Relaxed structures: Sr2AlNbO6

In Sr2AlNbO6, a fraction x of the Sr atoms was replaced by Pb. Every composition used one cell of 10 atoms with 2 of these sites, and the atoms and the lattice relaxed.

Sr2AlNbO6 (Fm-3m), relaxed in MS-B86bl (VASP):
{"group": "Fm-3m", "cell": {"a": 7.848}, "sites": [["Al", "4a", 0, 0, 0], ["Nb", "4b", 0, 0, 0.5], ["O", "24e", 0, 0, 0.2462], ["Sr", "8c", 0.25, 0.25, 0.25]]}

SrPbAlNbO6 (F-43m), relaxed in PBEsol (VASP):
{"group": "F-43m", "cell": {"a": 7.796}, "sites": [["Al", "4a", 0, 0, 0], ["Nb", "4b", 0, 0, 0.5], ["O", "24f", 0, 0, 0.2458], ["Pb", "4d", 0.25, 0.25, 0.75], ["Sr", "4c", 0.25, 0.25, 0.25]]}

SrPbAlNbO6 (F-43m), relaxed in r2SCAN (VASP):
{"group": "F-43m", "cell": {"a": 7.819}, "sites": [["Al", "4a", 0, 0, 0], ["Nb", "4b", 0, 0, 0.5], ["O", "24f", 0, 0, 0.2456], ["Pb", "4d", 0.25, 0.25, 0.75], ["Sr", "4c", 0.25, 0.25, 0.25]]}

SrPbAlNbO6 (F-43m), relaxed in MS-B86bl (VASP):
{"group": "F-43m", "cell": {"a": 7.869}, "sites": [["Al", "4a", 0, 0, 0], ["Nb", "4b", 0, 0, 0.5], ["O", "24f", 0, 0, 0.2462], ["Pb", "4d", 0.25, 0.25, 0.75], ["Sr", "4c", 0.25, 0.25, 0.25]]}

Pb2AlNbO6 (Fm-3m), relaxed in MS-B86bl (VASP):
{"group": "Fm-3m", "cell": {"a": 7.887}, "sites": [["Al", "4a", 0, 0, 0], ["Nb", "4b", 0, 0, 0.5], ["O", "24e", 0, 0, 0.2463], ["Pb", "8c", 0.25, 0.25, 0.25]]}
